Relaxed crystal structures

Pb5S2I6 (C2/m), relaxed in PBE:
{"group": "C2/m", "cell": {"a": 15.071, "b": 4.511, "c": 15.102, "beta": 98.88}, "sites": [["Pb", "2a", 0, 0, 0], ["Pb", "4i", 0.1325, 0, 0.4653], ["Pb", "4i", 0.2131, 0, 0.7541], ["S", "4i", 0.281, 0, 0.5955], ["I", "4i", 0.132, 0, 0.1969], ["I", "4i", 0.3759, 0, 0.0741], ["I", "4i", 0.4247, 0, 0.3637]]}

PbSO3 (P21/m), relaxed in PBE:
{"group": "P2_1/m", "cell": {"a": 4.57, "b": 5.421, "c": 6.803, "beta": 113.17}, "sites": [["Pb", "2e", 0.3564, 0.25, 0.7187], ["S", "2e", 0.0893, 0.25, 0.1752], ["O", "2e", 0.3952, 0.25, 0.1296], ["O", "4f", 0.1309, 0.025, 0.3271]]}

PbIF (P4/nmm), relaxed in PBE:
{"group": "P4/nmm", "origin": 2, "cell": {"a": 4.226, "c": 10.269}, "sites": [["Pb", "2c", 0.25, 0.25, 0.1448], ["F", "2a", 0.75, 0.25, 0], ["I", "2c", 0.25, 0.25, 0.6961]]}

PbIF7 (P-421m), relaxed in PBE:
{"group": "P-42_1m", "cell": {"a": 6.704, "c": 7.847}, "sites": [["Pb", "2a", 0, 0, 0], ["I", "2c", 0, 0.5, 0.2699], ["F", "2c", 0, 0.5, 0.508], ["F", "4e", 0.1689, 0.6689, 0.0133], ["F", "8f", 0.008, 0.209, 0.3069]]}

Pb(IO3)2 (Aea2), relaxed in PBE:
{"group": "Aea2", "cell": {"a": 5.685, "b": 17.024, "c": 6.35}, "sites": [["Pb", "4a", 0, 0, 0], ["I", "8b", 0.9941, 0.1609, 0.414], ["O", "8b", 0.8147, 0.1082, 0.6147], ["O", "8b", 0.1526, 0.0718, 0.3227], ["O", "8b", 0.2195, 0.2098, 0.5726]]}

PbSO4 (C2/m), relaxed in PBE:
{"group": "C2/m", "cell": {"a": 11.741, "b": 5.699, "c": 6.678, "beta": 104.85}, "sites": [["Pb", "4i", 0.1787, 0, 0.246], ["S", "4i", 0.8408, 0, 0.2626], ["O", "4i", 0.7278, 0, 0.0949], ["O", "4i", 0.9417, 0, 1.1653], ["O", "8j", 0.8448, 0.2123, 0.399]]}

Pb4O(SO4)3 (I-4), relaxed in PBE:
{"group": "I-4", "cell": {"a": 8.473, "c": 8.281}, "sites": [["Pb", "8g", 0.1837, 0.1427, 0.165], ["S", "4f", 0, 0.5, 0.0085], ["S", "2b", 0, 0, 0.5], ["O", "2a", 0, 0, 0], ["O", "8g", 0.3769, -0.0814, 0.0977], ["O", "8g", 0.5909, 0.8838, 0.896], ["O", "8g", 0.8787, 0.0705, 0.389]]}

Pb(IO3)2 (C2/c), relaxed in PBE:
{"group": "C2/c", "cell": {"a": 17.686, "b": 5.484, "c": 6.688, "beta": 86.54}, "sites": [["Pb", "4e", 0, 0.2773, 0.75], ["I", "8f", 0.1597, 0.253, 0.3238], ["O", "8f", 0.1182, 0.0449, 0.1451], ["O", "8f", 0.0679, 0.4016, 0.4112], ["O", "8f", 0.2023, 0.4894, 0.1606]]}

LuSI (Pmmn), relaxed in PBE:
{"group": "Pmmn", "origin": 2, "cell": {"a": 4.091, "b": 5.274, "c": 10.282}, "sites": [["Lu", "2b", 0.25, 0.75, 0.1062], ["S", "2a", 0.25, 0.25, 0.0638], ["I", "2a", 0.25, 0.25, 0.6805]]}
